Relaxed structures: Pm-3n V3Sb(100) on Fm-3m HoS(100)

5 cells of V3Sb(100) on 8 of HoS(100), with [02-1] along [001]; the film is strained by −0.4% and −0.4% in the plane and +0.3% along its normal. The learned potential PET-MAD placed the film on the substrate, for up to three pairs of terminations. DFT then relaxed up to 6 Å on each side of the interface, with the rest of the substrate held and the rest of the film rigid, and the same atoms of each slab alone.

The interface (40 Ho, 40 S, 25 Sb and 75 V atoms), relaxed in r2SCAN+rVV10:
180
Lattice="7.7177 7.7177 0 -7.7177 7.7177 0 0 0 38.4" pbc="T T F"
S -1.93 1.932 6.92
S 1.929 1.932 6.92
S -5.789 5.791 6.92
S -1.93 5.791 6.92
S 1.929 5.791 6.92
S 5.788 5.791 6.92
S -1.93 9.649 6.92
S 1.929 9.649 6.92
Ho 0 0.002 7.234
Ho -3.859 3.86 7.234
Ho 0 3.86 7.234
Ho 3.859 3.86 7.234
Ho -3.859 7.719 7.234
Ho 0 7.719 7.234
Ho 3.859 7.719 7.234
Ho 0 11.578 7.234
Ho -1.929 1.929 9.796
Ho 1.929 1.929 9.796
Ho -5.788 5.788 9.796
Ho -1.929 5.788 9.796
Ho 1.929 5.788 9.796
Ho 5.788 5.788 9.796
Ho -1.929 9.647 9.796
Ho 1.929 9.647 9.796
S -0.001 0.001 9.868
S -3.86 3.86 9.868
S -0.001 3.86 9.868
S 3.858 3.86 9.868
S -3.86 7.719 9.868
S -0.001 7.719 9.868
S 3.858 7.719 9.868
S -0.001 11.577 9.868
Ho 0 0 12.586
S -1.929 1.929 12.586
S 1.929 1.929 12.586
Ho -3.859 3.859 12.586
Ho 0 3.859 12.586
Ho 3.859 3.859 12.586
S -5.788 5.788 12.586
S -1.929 5.788 12.586
S 1.929 5.788 12.586
S 5.788 5.788 12.586
Ho -3.859 7.718 12.586
Ho 0 7.718 12.586
Ho 3.859 7.718 12.586
S -1.929 9.647 12.586
S 1.929 9.647 12.586
Ho 0 11.576 12.586
Ho 1.897 1.975 15.307
S -0.043 3.869 15.319
Ho 1.916 5.748 15.338
Ho -5.808 5.835 15.344
Ho -1.962 5.787 15.325
S 7.693 7.74 15.272
Ho 1.946 9.628 15.318
Ho -1.927 9.672 15.34
Ho 5.751 9.656 15.32
Ho -1.92 13.489 15.284
S -0.004 7.707 15.361
S 3.858 7.679 15.392
S -3.877 7.757 15.378
S -3.856 11.575 15.358
S 0.031 11.573 15.4
S 3.822 11.595 15.368
S -1.845 13.44 17.911
S 1.858 2.017 17.952
S -2.063 5.905 17.961
Ho 7.593 7.81 17.952
S 1.985 9.503 17.953
S 5.666 9.635 18.042
S -1.767 9.651 18.019
Ho -0.225 3.87 18.094
S 1.895 5.677 18.059
S -5.801 5.973 18.067
Ho -3.776 11.544 18.222
Ho 3.772 11.603 18.207
Ho 0.218 11.601 18.443
Ho 3.963 7.536 18.451
Ho -3.89 7.898 18.624
Ho 0.034 7.652 18.736
V -6.527 6.884 20.229
V 2.504 9.308 20.235
V -2.093 5.538 20.295
V -1.829 10.487 20.319
V 1.442 4.438 20.365
Sb 1.04 1.836 21.306
Sb 2.592 6.692 21.35
V 5.989 9.094 21.328
Sb 4.18 11.189 21.319
Sb -0.565 12.73 21.282
Sb -2.035 8.046 21.376
V -0.803 3.826 21.533
V 4.428 4.597 21.463
V 5.298 7.012 21.536
V -3.966 10.106 21.463
V -0.082 6.142 21.566
V -4.735 7.693 21.578
V 0.646 8.579 21.597
V 1.387 10.814 21.571
V 2.217 13.117 21.577
V 1.833 4.229 22.607
V 0.27 14.996 22.647
V -2.78 5.752 22.662
V 3.36 8.941 22.669
V -1.308 10.432 22.653
V -0.065 2.302 23.856
V -2.436 3.12 23.875
Sb -0.469 5.013 23.945
V 3.725 6.232 23.865
V 1.456 6.973 23.901
V -0.907 7.724 23.907
Sb 5.689 8.139 23.925
V -3.169 8.509 23.896
V -5.538 9.268 23.875
Sb -3.601 11.218 23.921
V 3.008 11.547 23.869
V 0.629 12.411 23.851
V -1.638 13.122 23.859
Sb -5.09 6.559 23.961
Sb 1.013 9.682 23.973
V -2.761 5.789 25.146
V 3.343 8.897 25.097
V 0.299 15.055 25.086
V 1.818 4.26 25.157
V -1.324 10.449 25.152
Sb 1.054 1.942 26.354
V -0.875 3.876 26.353
V 4.523 4.64 26.354
V -0.107 6.184 26.354
Sb 2.597 6.573 26.354
V 5.299 6.963 26.353
V -4.738 7.727 26.354
Sb -2.033 8.116 26.354
V 0.669 8.507 26.353
V 6.067 9.271 26.354
V -3.962 10.05 26.353
V 1.436 10.815 26.354
Sb 4.141 11.203 26.354
Sb -0.49 12.747 26.354
V 2.212 13.137 26.353
V 1.823 4.259 27.588
V -2.808 5.802 27.588
V 3.366 8.889 27.588
V -1.264 10.433 27.588
V 0.279 15.064 27.588
Sb -0.493 5.029 28.713
Sb -5.124 6.573 28.713
Sb 5.681 8.116 28.713
Sb 1.05 9.66 28.713
Sb -3.58 11.203 28.713
V -0.092 2.324 28.857
V -2.436 3.104 28.866
V 3.738 6.191 28.866
V 1.451 6.955 28.857
V -0.893 7.734 28.866
V -3.179 8.498 28.857
V -5.523 9.278 28.866
V 2.995 11.585 28.857
V 0.651 12.365 28.866
V -1.636 13.129 28.857
V 1.821 4.257 30.095
V -2.81 5.801 30.095
V 3.365 8.888 30.095
V -1.266 10.431 30.095
V 0.277 15.062 30.095
V -0.87 3.943 31.063
V 4.484 4.578 31.068
V -0.146 6.121 31.068
V 5.304 7.029 31.063
V -4.777 7.665 31.068
V 0.673 8.573 31.063
V 6.028 9.208 31.068
V -3.958 10.117 31.063
V 1.397 10.752 31.068
V 2.217 13.204 31.063
Sb 1.037 1.946 31.452
Sb 2.58 6.577 31.452
Sb -2.05 8.12 31.452
Sb 4.124 11.207 31.452
Sb -0.507 12.751 31.452

The strained slab of Pm-3n V3Sb(100) alone (25 Sb and 75 V atoms), relaxed in r2SCAN+rVV10:
100
Lattice="7.7177 7.7177 0 -7.7177 7.7177 0 0 0 25.6" pbc="T T F"
V 0.847 4.606 7.146
V -1.946 5.481 7.172
V 2.459 9.244 7.169
V -0.365 10.128 7.154
V 0.31 15.07 7.324
Sb 1.079 2.036 8.141
Sb 2.603 6.606 8.07
Sb -2.093 8.12 8.07
Sb 4.111 11.224 8.104
Sb -0.574 12.703 8.144
V -5.557 5.573 8.381
V 5.359 7.036 8.435
V -4.851 7.711 8.437
V 6.064 9.146 8.374
V -0.927 3.839 8.53
V 4.436 4.611 8.493
V -0.137 6.199 8.506
V 0.651 8.54 8.507
V -3.923 10.116 8.492
V 1.433 10.886 8.531
V 1.87 4.297 9.427
V -2.857 5.816 9.436
V 3.383 8.908 9.428
V -1.36 10.43 9.424
V 0.264 15.083 9.497
V -2.485 3.146 10.741
V 3.693 6.223 10.707
V -3.174 8.508 10.711
V -5.555 9.296 10.736
V 3.001 11.582 10.743
V -1.647 13.15 10.736
V -0.098 2.316 10.753
Sb -5.133 6.587 10.838
V 1.45 6.958 10.757
V -0.935 7.771 10.755
Sb 5.657 8.142 10.841
V 0.619 12.416 10.752
Sb -0.511 5.042 10.854
Sb 1.029 9.686 10.857
Sb -3.603 11.224 10.869
V 1.795 4.283 12.026
V -2.82 5.815 12.018
V 3.342 8.91 12.02
V -1.283 10.446 12.029
V 0.264 15.08 12.032
Sb 1.032 1.961 13.235
V -0.896 3.894 13.234
V 4.502 4.659 13.236
V -0.129 6.202 13.236
Sb 2.576 6.591 13.235
V 5.278 6.981 13.234
V -4.759 7.746 13.236
Sb -2.055 8.135 13.235
V 0.647 8.525 13.234
V 6.045 9.29 13.236
V -3.983 10.069 13.234
V 1.415 10.833 13.236
Sb 4.119 11.222 13.235
Sb -0.511 12.765 13.235
V 2.191 13.156 13.234
V 1.801 4.277 14.47
V -2.829 5.821 14.47
V 3.345 8.908 14.47
V -1.286 10.452 14.47
V 0.258 15.082 14.47
Sb -0.515 5.048 15.595
Sb -5.145 6.591 15.595
Sb 5.66 8.135 15.595
Sb 1.029 9.678 15.595
Sb -3.602 11.222 15.595
V -0.114 2.343 15.739
V -2.458 3.122 15.748
V 3.716 6.209 15.748
V 1.43 6.973 15.739
V -0.914 7.753 15.748
V -3.201 8.517 15.739
V -5.545 9.296 15.748
V 2.973 11.604 15.739
V 0.629 12.383 15.748
V -1.657 13.148 15.739
V 1.8 4.276 16.976
V -2.831 5.819 16.976
V 3.343 8.906 16.976
V -1.287 10.45 16.976
V 0.256 15.08 16.976
V -0.892 3.961 17.945
V 4.463 4.596 17.949
V -0.168 6.14 17.949
V 5.282 7.048 17.945
V -4.798 7.683 17.949
V 0.651 8.592 17.945
V 6.006 9.227 17.949
V -3.979 10.135 17.945
V 1.376 10.77 17.949
V 2.195 13.222 17.945
Sb 1.015 1.964 18.334
Sb 2.559 6.595 18.334
Sb -2.072 8.139 18.334
Sb 4.102 11.226 18.334
Sb -0.528 12.769 18.334

The interface (40 Ho, 40 S, 25 Sb and 75 V atoms), relaxed in r2SCAN+rVV10:
180
Lattice="7.7177 7.7177 0 -7.7177 7.7177 0 0 0 38.4" pbc="T T F"
S -1.93 1.932 6.785
S 1.929 1.932 6.785
S -5.789 5.791 6.785
S -1.93 5.791 6.785
S 1.929 5.791 6.785
S 5.788 5.791 6.785
S -1.93 9.649 6.785
S 1.929 9.649 6.785
Ho 0 0.002 7.099
Ho -3.859 3.86 7.099
Ho 0 3.86 7.099
Ho 3.859 3.86 7.099
Ho -3.859 7.719 7.099
Ho 0 7.719 7.099
Ho 3.859 7.719 7.099
Ho 0 11.578 7.099
S -0.001 0.001 9.733
Ho -1.929 1.929 9.662
Ho 1.929 1.929 9.662
S -3.86 3.86 9.733
S -0.001 3.86 9.733
S 3.858 3.86 9.733
Ho -5.788 5.788 9.662
Ho -1.929 5.788 9.662
Ho 1.929 5.788 9.662
Ho 5.788 5.788 9.662
S -3.86 7.719 9.733
S -0.001 7.719 9.733
S 3.858 7.719 9.733
Ho -1.929 9.647 9.662
Ho 1.929 9.647 9.662
S -0.001 11.577 9.733
Ho 0 0 12.451
S -1.929 1.929 12.451
S 1.929 1.929 12.451
Ho -3.859 3.859 12.451
Ho 0 3.859 12.451
Ho 3.859 3.859 12.451
S -5.788 5.788 12.451
S -1.929 5.788 12.451
S 1.929 5.788 12.451
S 5.788 5.788 12.451
Ho -3.859 7.718 12.451
Ho 0 7.718 12.451
Ho 3.859 7.718 12.451
S -1.929 9.647 12.451
S 1.929 9.647 12.451
Ho 0 11.576 12.451
Ho -1.924 9.644 15.113
Ho -1.911 13.47 15.083
Ho 1.925 13.482 15.13
Ho 1.906 1.921 15.153
S -0.007 3.845 15.171
S 3.846 3.85 15.208
S -3.856 7.694 15.181
S 3.845 7.7 15.235
S 7.71 7.711 15.222
S 0.006 11.552 15.201
Ho -1.94 1.946 15.259
Ho -1.91 5.758 15.328
Ho 1.893 5.753 15.253
S 0.007 7.709 15.277
Ho 1.936 9.663 15.26
S 3.858 11.568 15.259
S 5.732 5.811 17.665
S -1.912 9.62 17.713
S 1.891 1.933 17.799
S 1.915 13.469 17.757
Ho -0.048 3.823 17.883
Ho -3.909 7.746 17.939
S 1.91 5.695 17.979
S 5.725 9.504 17.991
Ho -0.069 11.615 18.01
S 1.992 9.711 18.125
Ho -3.829 11.494 18.125
Ho -3.736 3.874 18.153
Ho -0.011 7.796 18.218
Ho 0.032 15.386 18.153
S -1.886 5.867 18.394
Ho 3.806 7.52 18.624
V 1.995 5.129 20.508
V 5.613 9.128 20.549
Sb 6.097 6.336 20.713
V -2.837 6.639 20.741
Sb -3.264 9.394 20.653
V 0.936 10.499 20.744
Sb -0.017 3.224 20.778
V -0.617 5.881 20.766
Sb 1.402 7.772 20.834
V 3.355 9.753 20.812
Sb 2.894 12.479 20.793
V 4.178 4.415 20.943
V -5.223 7.49 20.922
V -1.285 11.273 20.886
V 0.269 0.536 21.049
V -2.442 3.947 21.838
V -0.956 8.614 21.838
V 2.217 2.376 21.938
V 3.775 7.052 21.853
V 0.618 13.24 21.883
V -0.484 2.033 23.198
V 0.215 4.379 23.22
Sb 2.909 4.758 23.203
V -4.375 5.893 23.215
Sb -1.694 6.291 23.187
V 1.004 6.66 23.222
V 6.44 7.428 23.208
V -3.59 8.225 23.175
V 1.821 8.993 23.203
Sb 4.544 9.356 23.181
V -2.841 10.53 23.189
Sb -0.114 10.901 23.227
V 2.603 11.271 23.209
V -2.058 12.843 23.19
Sb -6.281 7.803 23.309
V 2.19 2.433 24.413
V -2.443 3.967 24.379
V 3.73 7.062 24.381
V -0.894 8.587 24.397
V 0.64 13.207 24.42
V 0.262 0.488 25.642
Sb -0.129 3.19 25.641
V 4.115 4.347 25.64
V 1.806 5.119 25.642
V -0.516 5.891 25.64
Sb 6.045 6.277 25.641
V -2.825 6.662 25.642
V -5.146 7.434 25.64
Sb 1.415 7.82 25.641
V 5.658 8.978 25.64
Sb -3.216 9.364 25.641
V 3.349 9.749 25.642
V 1.028 10.522 25.64
V -1.282 11.293 25.642
Sb 2.958 12.451 25.641
V 2.187 2.419 26.842
V -2.443 3.962 26.842
V 3.731 7.049 26.842
V -0.9 8.593 26.842
V 0.644 13.223 26.842
Sb 2.958 4.735 28.036
Sb -1.672 6.278 28.036
Sb -6.303 7.822 28.036
Sb 4.502 9.366 28.036
Sb -0.129 10.909 28.036
V -0.512 2.043 28.105
V 0.252 4.34 28.106
V -4.378 5.883 28.106
V 1.032 6.674 28.105
V 6.426 7.427 28.106
V -3.599 8.218 28.105
V 1.796 8.97 28.106
V -2.835 10.514 28.106
V 2.575 11.305 28.105
V -2.055 12.848 28.105
V 2.187 2.421 29.37
V -2.444 3.965 29.37
V 3.73 7.052 29.37
V -0.9 8.595 29.37
V 0.643 13.226 29.37
V 0.383 0.447 30.496
V 3.994 4.387 30.491
V 1.926 5.078 30.496
V -0.636 5.93 30.491
V -2.704 6.621 30.496
V -5.267 7.474 30.491
V 5.538 9.017 30.491
V 3.47 9.708 30.496
V 0.907 10.561 30.491
V -1.161 11.252 30.496
Sb -0.13 3.19 30.647
Sb 6.044 6.277 30.647
Sb 1.414 7.82 30.647
Sb -3.217 9.364 30.647
Sb 2.957 12.451 30.647
V 2.188 2.434 31.581
V -2.443 3.977 31.581
V 3.731 7.064 31.581
V -0.899 8.608 31.581
V 0.644 13.239 31.581

The strained slab of Pm-3n V3Sb(100) alone (25 Sb and 75 V atoms), relaxed in r2SCAN+rVV10:
100
Lattice="7.7177 7.7177 0 -7.7177 7.7177 0 0 0 25.6" pbc="T T F"
Sb -0.146 3.15 7.2
Sb 6.038 6.268 7.228
Sb 1.388 7.756 7.228
Sb -3.262 9.254 7.219
Sb 2.96 12.471 7.213
V 0.205 0.47 7.685
V -0.5 5.834 7.679
V -2.87 6.62 7.73
V -5.159 7.388 7.725
V 3.201 9.772 7.706
V 1.2 10.441 7.736
V -1.5 11.292 7.727
V -3.477 11.955 7.713
V 1.643 5.111 7.771
V 5.771 8.917 7.761
V 2.158 2.353 8.633
V -2.457 3.941 8.627
V 3.711 7.006 8.649
V -0.931 8.519 8.629
V 0.633 13.215 8.627
V -0.533 2.005 9.859
V 0.24 4.29 9.863
V -4.399 5.867 9.869
V 1.035 6.624 9.87
V 6.387 7.387 9.873
V -3.614 8.15 9.877
V 1.763 8.918 9.875
V -2.861 10.446 9.861
V 2.561 11.28 9.857
V -2.061 12.818 9.874
Sb 2.956 4.677 9.997
Sb -1.672 6.226 10.012
Sb -6.34 7.786 10.015
Sb 4.466 9.334 9.997
Sb -0.152 10.867 9.978
V 2.164 2.372 11.145
V -2.462 3.922 11.145
V 3.71 7.007 11.133
V -0.922 8.551 11.137
V 0.623 13.181 11.138
V 0.241 0.446 12.375
Sb -0.149 3.147 12.373
V 4.094 4.305 12.373
V 1.785 5.076 12.375
V -0.537 5.849 12.373
Sb 6.025 6.234 12.373
V -2.846 6.62 12.375
V -5.167 7.392 12.373
Sb 1.394 7.778 12.373
V 5.638 8.936 12.373
Sb -3.236 9.322 12.373
V 3.329 9.707 12.375
V 1.007 10.479 12.373
V -1.302 11.25 12.375
Sb 2.938 12.409 12.373
V 2.167 2.376 13.575
V -2.464 3.92 13.575
V 3.71 7.007 13.575
V -0.92 8.551 13.575
V 0.623 13.181 13.575
V -0.532 2.001 14.838
V 0.232 4.298 14.839
Sb 2.938 4.693 14.769
V -4.399 5.841 14.839
Sb -1.693 6.236 14.769
V 1.011 6.632 14.838
V 6.406 7.385 14.839
Sb -6.324 7.78 14.769
V -3.619 8.175 14.838
V 1.775 8.928 14.839
Sb 4.481 9.323 14.769
V -2.855 10.472 14.839
Sb -0.149 10.867 14.769
V 2.555 11.262 14.838
V -2.076 12.806 14.838
V 2.166 2.379 16.103
V -2.464 3.923 16.103
V 3.71 7.01 16.103
V -0.921 8.553 16.103
V 0.623 13.184 16.103
V 0.362 0.405 17.228
V 3.974 4.344 17.224
V 1.906 5.035 17.228
V -0.657 5.888 17.224
V -2.725 6.579 17.228
V -5.287 7.431 17.224
V 5.517 8.975 17.224
V 3.449 9.666 17.228
V 0.887 10.518 17.224
V -1.181 11.21 17.228
Sb -0.15 3.147 17.38
Sb 6.024 6.234 17.38
Sb 1.393 7.778 17.38
Sb -3.237 9.322 17.38
Sb 2.937 12.409 17.38
V 2.167 2.392 18.314
V -2.463 3.935 18.314
V 3.711 7.022 18.314
V -0.92 8.566 18.314
V 0.624 13.196 18.314
